Relaxed structures: amorphous Al40Si30Y30 oxide

A learned potential made each cell by melting and quenching, and DFT then relaxed it at 0 K.

A cell of the glass, with its volume free (Al15O61Si11Y11), relaxed in r2SCAN+rVV10:
98
Lattice="10.8034 0 0 0 10.8034 0 0 0 10.8034" pbc="T T T"
Al 3.333 2.471 0.329
O 9.748 4.953 0.331
O 10.746 10.274 0.349
O 6.118 7.766 0.419
O 2.768 8.088 0.379
O 8.18 0.477 0.499
Si 9.101 9.929 0.496
O 3.823 4.121 0.674
O 6.581 5.171 0.827
Al 0.715 1.039 1.166
Y 6.231 2.945 1.421
Si 6.131 6.586 1.495
O 0.521 7.687 1.467
O 10.232 2.086 1.625
Al 9.76 3.766 1.611
O 4.036 1.58 1.673
O 4.511 6.383 1.843
O 9.149 9.186 1.956
Al 3.9 4.777 2.321
O 8.189 3.567 2.381
O 1.717 0.734 2.526
O 2.26 5.107 2.607
Si 3.313 0.569 2.743
Si 10.443 8.303 2.654
O 7.045 6.958 2.759
O 3.655 9.812 2.78
O 10.464 4.629 3.011
Y 2.787 7.838 2.954
O 6.483 1.583 3.163
O 5.043 3.869 3.226
O 9.491 7.347 3.526
O 0.73 9.052 3.558
Y 8.578 1.587 3.727
Si 1.12 4.854 3.721
Al 7.918 8.2 3.679
Y 8.439 5.289 3.92
O 3.808 1.342 4.137
Al 5.255 2.369 4.104
O 7.897 9.855 4.168
O 1.159 6.298 4.465
O 4.095 7.387 4.504
O 1.391 3.579 4.662
O 10.466 1.045 4.798
O 7.79 3.451 4.954
O 7.59 7.211 5.176
Al 0.734 2.241 5.512
Y 0.873 9.942 5.539
Al 4.43 8.536 5.7
O 5.521 9.957 5.73
Al 7.224 10.29 5.708
O 9.649 5.33 5.802
O 5.598 2.405 5.888
Al 0.297 6.364 5.975
O 8.019 0.966 6.089
O 2.975 9.466 6.056
Y 3.975 0.662 6.213
Si 6.797 3.519 6.235
O 1.854 1.145 6.318
O 5.99 4.919 6.325
O 0.017 8.017 6.421
Si 7.27 7.579 6.674
O 10.38 2.644 6.885
O 5.596 7.538 6.909
O 7.715 9.148 7.007
Al 9.406 1.134 7.125
Al 9.555 4.203 7.145
O 1.099 5.323 7.12
O 7.825 3.611 7.533
Al 5.142 5.849 7.48
O 10.57 10.6 7.453
O 3.567 5.4 8.022
O 7.949 6.973 8.021
Si 2.096 4.694 8.189
Y 9.771 8.626 8.164
O 2.179 3.112 8.29
O 3.83 0.585 8.368
Y 1.508 1.074 8.551
O 9.76 5.024 8.658
O 9.019 1.205 8.851
O 5.815 5.938 9.114
O 4.171 8.128 9.053
O 6.499 0.41 9.232
Y 6.41 8.394 9.295
Si 4.903 0.692 9.557
Y 7.748 4.858 9.615
O 1.913 9.715 9.589
O 1.708 5.302 9.715
O 0.089 7.496 9.694
Si 7.817 1.261 9.873
Al 10.783 5.715 9.918
Si 3.371 9.12 10.027
O 8.533 9.066 10.061
O 4.795 2.152 10.176
O 7.441 2.759 10.327
Y 3.856 6.094 10.265
O 4.489 10.218 10.516
O 1.788 1.73 10.725
Al 0.981 8.572 10.791

A cell of the glass, with its volume free (Al15O61Si11Y11), relaxed in r2SCAN+rVV10:
98
Lattice="10.7975 0 0 0 10.7975 0 0 0 10.7975" pbc="T T T"
Y 4.591 9.326 0.104
Y 1.656 1.064 0.34
Si 3.29 4.068 0.377
O 4.504 5.145 0.372
Y 7.486 7.862 0.383
Al 0.514 4.502 0.508
O 7.98 1.403 0.611
Al 8.439 4.727 0.764
O 3.647 0.266 0.857
O 0.75 2.861 1.092
Al 5.907 4.917 1.419
O 7.435 5.97 1.51
O 6.033 8.926 1.713
Al 10.074 9.258 1.706
O 0.488 10.557 1.93
O 8.905 3.628 2.019
O 3.084 3.908 2.018
Al 7.459 1.971 2.177
O 6.146 3.214 2.161
O 0.588 5.009 2.219
Y 4.386 1.686 2.329
O 10.737 7.813 2.312
O 8.442 9.567 2.27
O 6.412 0.546 2.601
O 2.159 1.54 2.81
Al 1.403 3.338 2.782
Si 6.922 9.79 2.77
O 5.149 5.4 2.968
Al 0.685 6.51 3.112
Si 1.511 0.05 3.205
O 2.488 6.702 3.248
O 2.696 9.753 3.284
Al 3.457 5.192 3.414
Si 9.216 3.448 3.602
O 8.082 2.31 3.856
O 10.713 2.894 3.911
Al 2.78 8.222 4.09
O 2.347 4.038 4.243
Y 6.381 4.164 4.347
O 6.723 9.27 4.287
O 5.022 2.215 4.468
O 8.694 4.706 4.547
O 0.761 0.258 4.587
O 0.202 6.242 4.778
O 4.336 7.98 4.867
O 8.695 7.777 5.201
Al 0.366 1.777 5.286
O 4.21 5.226 5.306
Al 9.369 6.191 5.375
O 6.46 6.686 5.4
Si 7.198 8.242 5.462
O 1.902 8.318 5.605
Si 4.853 6.689 5.72
Al 2.795 3.917 5.966
Si 5.321 2.085 6.057
O 1.404 2.741 6.296
O 6.633 3.028 6.267
O 9.959 1.325 6.429
O 3.977 2.746 6.738
O 6.734 8.964 6.848
Y 3.515 9.172 6.847
O 5.523 0.684 6.883
Y 0.967 6.881 6.876
O 9.726 6.073 7.091
O 4.53 7.055 7.229
O 2.369 0.108 7.276
Y 8.572 2.588 7.391
O 2.077 4.879 7.362
Al 1.08 3.428 7.924
Y 0.294 0.115 7.965
Al 6.173 10.152 7.986
O 10.307 8.851 8.091
O 10.228 3.839 8.187
O 2.383 7.941 8.322
O 7.751 4.529 8.36
Y 3.623 1.381 8.484
Al 9.288 5.349 8.668
O 4.559 10.031 8.73
O 5.097 4.325 8.756
O 9.187 1.102 9.002
O 1.489 2.018 8.975
O 6.849 2.207 9.08
Si 6.534 3.869 9.207
Y 4.15 6.327 9.238
O 8.77 6.991 9.417
Si 9.93 8.131 9.482
O 7.043 10.438 9.511
Si 1.818 8.361 9.804
Si 7.827 1.033 9.874
O 0.518 7.357 9.935
O 1.429 9.943 9.894
O 5.735 7.577 10.042
O 2.038 4.802 10.423
O 9.797 4.922 10.503
O 3.612 2.572 10.677
O 6.951 4.183 10.755
O 3.001 7.872 10.772
O 9.505 9.045 10.776

A cell of the glass, with its volume free (Al15O61Si11Y11), relaxed in r2SCAN+rVV10:
98
Lattice="10.6715 0 0 0 10.6715 0 0 0 10.6715" pbc="T T T"
Al 10.436 0.483 0.034
O 7.736 4.097 0.207
O 5.401 4.763 0.172
Y 9.512 7.321 0.281
O 3.39 8.167 0.273
O 9.48 9.857 0.742
O 3.621 1.385 0.822
Y 9.722 3.466 0.823
O 7.533 6.894 0.806
Y 5.78 8.279 0.842
O 10.513 5.401 0.885
O 0.58 1.734 0.966
O 3.004 4.926 0.986
O 6.956 10.14 1.27
Al 6.704 5.401 1.37
O 1.827 10.135 1.495
Si 2.997 9.054 1.569
Al 2.103 1.204 1.667
Si 8.428 10.284 1.876
Y 1.553 6.027 2.038
O 4.428 9.677 2.04
Y 5.445 1.064 2.077
O 8.706 1.221 2.216
O 10.579 7.704 2.183
O 5.437 6.596 2.262
O 2.599 7.899 2.69
O 7.314 4.583 2.77
O 10.174 3.189 3.21
O 8.787 9.413 3.227
O 2.38 1.799 3.291
Si 10.15 8.5 3.504
Si 9.256 1.916 3.619
O 5.337 2.739 3.579
Si 5.366 6.649 3.873
O 6.13 10.59 3.948
Al 6.753 3.67 4.085
O 1.268 5.36 4.131
O 0.714 9.346 4.122
Al 2.355 8.572 4.284
O 7.918 2.369 4.385
Y 3.497 3.342 4.449
O 4.477 5.406 4.439
O 6.833 6.803 4.508
Al 0.317 3.954 4.598
O 9.701 7.387 4.644
O 4.545 7.905 4.598
O 3.188 10.049 4.614
O 9.898 0.909 4.677
Al 4.886 9.654 4.722
Y 1.477 0.707 5.105
Al 8.08 7.456 5.449
Y 7.608 0.392 5.504
O 1.417 2.968 5.511
O 9.906 4.902 5.603
Al 0.46 6.349 5.634
O 1.903 7.515 5.606
O 6.921 4.28 5.817
O 7.751 8.956 6.238
O 3.377 1.458 6.372
O 5.361 10.102 6.41
O 5.935 1.875 6.48
Y 3.683 6.257 6.469
O 4.123 4.053 6.646
Al 8.497 4.574 6.612
Si 4.752 0.848 6.983
Al 5.789 3.55 6.996
O 1.53 5.477 7.017
O 8.286 6.376 6.957
O 10.574 7.618 7.025
O 1.51 10.049 7.095
Al 1.663 8.304 7.356
O 3.48 8.148 7.516
O 9.024 3.27 7.614
O 8.294 0.654 7.683
O 0.252 1.531 7.704
Y 2.24 3.205 7.679
Si 9.326 7.175 7.984
Si 9.315 1.807 8.197
Y 6.84 9.512 8.229
Si 1.263 0.364 8.365
O 6.486 3.853 8.529
O 4.953 0.63 8.583
Al 1.092 5.887 8.732
O 2.466 1.261 8.947
O 8.602 8.242 8.933
O 9.99 6.053 8.97
O 1.651 7.527 9.022
O 3.874 5.963 9.068
Al 3.68 7.733 9.238
O 3.925 3.32 9.349
O 5.448 8.355 9.38
O 1.809 4.5 9.471
O 0.519 10.208 9.488
Al 4.162 1.645 9.848
O 9.425 1.751 9.838
Si 6.365 3.607 10.12
Si 3.534 4.727 10.138
O 5.907 2.112 10.612

A cell of the glass, with its volume free (Al15O63Si12Y11), relaxed in r2SCAN+rVV10:
101
Lattice="10.8132 0 0 0 10.8132 0 0 0 10.8132" pbc="T T T"
O 4.649 7.881 0.109
Y 10.035 3.954 0.179
O 7.697 4.153 0.196
O 8.19 6.854 0.233
Al 3.927 1.086 0.266
O 5.056 4.89 0.402
O 10.407 8.171 0.415
Si 8.74 8.39 0.386
Si 4.003 9.269 0.527
Si 0.811 7.012 0.573
Y 0.912 10.256 0.639
O 10.009 0.821 0.712
O 5.037 10.496 0.688
O 0.521 5.483 0.797
O 2.869 3.658 0.929
O 5.118 2.206 0.978
Al 4.823 6.477 1.127
Si 4.511 3.656 1.269
Al 7.579 5.573 1.338
Y 6.834 0.588 1.644
O 2.716 0.961 1.588
O 8.099 9.254 1.563
O 2.944 9.163 1.719
O 0.289 3.003 1.867
O 6.262 6.442 2.114
O 1.171 7.523 2.095
O 3.55 6.357 2.344
Al 10.276 1.515 2.374
O 8.756 5.067 2.467
O 0.699 0.307 2.919
O 4.647 3.852 2.893
Y 1.906 4.249 2.917
Al 2.824 7.885 2.943
O 8.692 0.678 3.047
Si 2.219 0.881 3.15
O 6.888 2.441 3.243
O 6.156 10.333 3.458
Al 0.385 7.052 3.622
O 9.583 2.757 3.828
O 0.281 5.343 3.824
Y 7.838 8.905 3.751
Al 9.547 4.532 3.903
Si 8.229 1.887 4.047
O 2.156 2.298 3.964
O 4.204 8.381 4.007
Si 5.654 3.187 4.107
O 9.881 7.997 4.122
O 3.107 0.003 4.222
Y 5.136 6.199 4.175
O 1.803 7.651 4.404
Al 4.735 10.047 4.384
O 7.141 7.115 4.73
O 6.247 4.453 4.847
O 4.877 2.068 4.922
O 3.038 5.026 4.872
O 8.797 9.829 5.546
O 7.925 1.707 5.58
O 9.079 4.762 5.608
Al 9.989 8.564 5.805
Al 8.018 6.136 5.871
Y 3.103 1.945 6.007
Y 2.91 8.334 6.06
O 4.927 9.96 6.128
O 4.716 6.993 6.226
Si 2.632 4.816 6.425
Al 8.601 0.433 6.509
O 1.446 3.671 6.559
O 0.63 9.155 6.578
O 9.194 7.282 6.682
O 3.903 3.929 7.091
O 2.3 6.214 7.245
O 10.139 0.868 7.311
O 6.98 5.934 7.345
Y 10.202 3.829 7.54
Si 5.67 6.921 7.496
O 2.396 0.126 7.575
Al 6.008 9.999 7.56
Al 0.628 10.516 7.686
O 7.505 0.058 7.792
O 6.342 8.301 7.991
O 3.205 8.49 8.291
Si 3.36 10.081 8.619
Al 4.637 4.375 8.654
O 4.748 6.199 8.668
Y 8.497 7.018 8.699
O 4.832 10.675 8.671
O 9.812 5.354 8.925
Al 2.91 6.677 8.898
O 8.762 2.831 9.019
O 6.028 3.428 9.016
O 3.002 4.732 9.421
O 0.331 10.341 9.382
Y 9.066 0.489 9.48
O 0.821 3.206 9.675
O 3.248 2.092 9.785
O 8.529 9.075 9.757
Si 7.332 3.016 9.854
Si 2.343 3.402 10.122
O 1.906 7.275 10.244
O 2.977 10.153 10.256
O 7.333 1.528 10.545

A cell of the glass, with its volume free (Al14O61Si11Y12), relaxed in r2SCAN+rVV10:
98
Lattice="10.6295 0 0 0 10.6295 0 0 0 10.6295" pbc="T T T"
Al 4.948 7.313 0.016
Y 10.068 2.012 0.11
Al 2.245 8.703 0.21
O 5.73 8.921 0.157
O 7.833 10.585 0.174
O 7.947 2.707 0.292
O 3.135 10.157 0.419
O 3.408 3.11 0.691
Si 5.005 3.057 0.926
O 3.428 7.546 0.862
Al 7.271 1.321 1.113
O 5.515 1.498 1.068
Y 9.55 5.619 1.089
O 1.329 1.635 1.334
O 5.72 6.392 1.32
O 1.27 8.314 1.62
O 0.977 5.699 1.858
O 9.17 7.762 1.959
O 10.117 3.512 2.092
Al 2.342 6.774 2.076
Y 4.541 10.152 2.072
O 5.528 3.851 2.272
O 3.433 5.321 2.269
Y 1.728 3.749 2.366
Si 5.034 5.407 2.45
Al 10.454 8.766 2.466
O 10.304 10.539 2.465
O 8.023 5.368 2.632
Si 1.063 0.756 2.664
O 6.704 9.747 2.67
O 7.797 1.499 2.84
Y 7.238 7.434 2.831
O 2.364 10.479 3.047
Si 6.936 0.352 3.69
Y 8.644 3.64 3.695
O 5.368 6.221 3.818
O 2.508 7.216 3.825
O 4.262 8.84 3.765
O 5.457 1.034 3.872
O 0.8 1.704 3.965
Al 2.374 9.011 4.048
O 0.41 8.745 4.206
O 1.834 4.452 4.666
Al 4.33 7.344 4.75
O 4.316 3.597 4.837
O 9.582 5.493 5.044
O 7.785 7.467 4.975
O 7.733 10.471 5.001
Y 9.922 0.028 5.187
Al 4.72 1.899 5.204
Y 0.81 6.588 5.179
O 7.278 4.668 5.542
Si 3.226 4.509 5.596
O 3.142 1.197 5.68
O 9.337 2.33 5.676
Si 8.193 6.056 5.71
O 2.619 9.154 5.789
O 3.479 6.109 5.95
Y 1.184 2.561 5.988
O 5.332 7.694 6.282
O 5.113 10.413 6.315
Si 3.455 10.355 6.43
O 5.816 2.181 6.584
Y 7.053 9.068 6.71
Al 6.39 3.832 6.819
O 0.66 0.66 6.902
O 2.733 3.821 6.978
O 0.605 7.132 7.145
Al 9.067 2.885 7.334
O 8.149 6.515 7.268
O 9.266 9.892 7.26
O 10.529 3.924 7.431
Al 4.709 6.505 7.368
O 5.187 4.836 7.487
Al 5.149 0.928 7.862
O 3.407 10.566 8.026
Si 10.251 0.259 8.126
O 7.628 3.594 8.086
O 9.381 1.619 8.503
O 6.354 10.512 8.608
Si 0.829 7.044 8.714
O 4.353 2.107 8.885
Si 0.564 4.178 8.898
O 1.523 5.51 9.007
Al 8.405 6.845 8.957
O 7.58 8.398 9.04
Y 3.691 4.141 9.055
O 4.51 6.688 9.083
O 1.53 2.945 9.286
O 1.782 8.166 9.295
O 0.413 0.122 9.544
O 10.055 6.952 9.539
Y 2.586 1.071 9.746
Al 7.35 3.993 9.835
Si 6.904 9.631 9.871
O 10.028 4.114 9.999
O 7.801 5.659 10.078
O 5.639 3.9 10.299

A cell of the glass, with its volume free (Al15O61Si11Y11), relaxed in r2SCAN+rVV10:
98
Lattice="10.5373 0 0 0 10.5373 0 0 0 10.5373" pbc="T T T"
O 6.281 2.39 0
Al 9.146 10.386 0.061
Al 5.118 9.15 0.226
O 3.31 9.509 0.524
O 1.362 2.734 0.571
Al 4.653 5.321 0.66
O 3.687 1.781 0.797
O 3.627 6.754 0.879
O 6.33 8.006 1.023
Al 0.117 1.427 1.344
Al 5.304 1.626 1.29
O 0.578 4.997 1.435
O 6.18 4.918 1.483
O 1.211 8.174 1.636
O 5.611 10.477 1.646
O 9.193 0.35 1.711
O 3.472 4.402 1.666
Al 2.736 2.848 1.754
O 9.026 7.645 1.838
Al 2.31 9.575 1.913
O 9.787 2.781 2.024
O 1.443 0.521 2.112
O 8.613 5.009 2.239
Si 7.436 7.941 2.166
Si 10.017 4.283 2.486
Y 2.444 6.252 2.587
Si 10.419 7.966 2.62
O 5.391 2.023 3.039
Al 7.001 5.012 3.024
O 7.51 9.323 3.01
Al 6.209 0.023 3.309
O 2.224 2.652 3.432
O 7.021 6.82 3.371
Al 8.912 10.465 3.415
O 10.235 9.287 3.526
O 0.396 6.829 3.649
O 2.88 9.319 3.56
O 7.4 3.414 3.979
O 0.176 4.226 3.979
O 5.367 4.629 4.128
O 4.054 7.145 4.123
O 7.502 0.837 4.236
O 9.915 1.231 4.291
Si 5.781 3.029 4.271
Y 1.297 0.265 4.469
Si 1.695 3.782 4.452
O 2.62 5.114 4.534
O 5.268 9.74 4.533
Si 4.008 8.706 4.591
Al 8.54 2.208 4.728
Al 7.245 7.04 5.133
Al 4.4 5.73 5.254
O 8.344 5.693 5.459
O 8.319 8.414 5.461
O 5.411 2.412 5.69
Y 10.386 7.239 5.841
O 2.915 0.677 5.893
O 0.902 9.147 5.876
O 1.677 3.208 5.956
O 5.825 6.652 6.042
O 8.917 3.046 6.241
O 3.75 8.763 6.191
Si 8.708 4.64 6.67
Y 5.051 0.257 6.786
O 3.962 4.966 6.817
Al 2.443 1.949 6.932
Si 8.242 9.201 6.937
O 9.001 0.06 7.029
Al 2.181 8.817 6.987
O 10.189 5.213 7.054
O 1.792 7.105 7.312
O 6.683 9.172 7.363
Y 1.817 4.989 7.494
O 9.087 7.958 7.711
Y 5.359 3.6 7.788
O 7.514 4.549 7.792
O 6.531 1.689 7.921
O 1.183 1.946 8.119
O 3.801 1.984 8.059
Y 9.605 1.789 8.165
Y 6.102 7.023 8.316
O 2.318 9.582 8.527
Si 6.6 1.174 9.44
Si 9.237 7.579 9.36
O 4.659 8.039 9.351
O 1.85 4.896 9.625
O 5.399 5.075 9.555
O 8.033 6.493 9.579
O 5.538 10.525 9.621
Y 2.415 0.861 9.712
O 8.177 0.984 9.708
O 0.191 7.213 9.714
O 9.822 3.798 9.821
Y 2.376 7.692 9.807
O 8.638 8.911 10.018
O 0.141 0.627 10.21
Y 7.665 4.544 10.383
Si 0.717 4.163 10.502
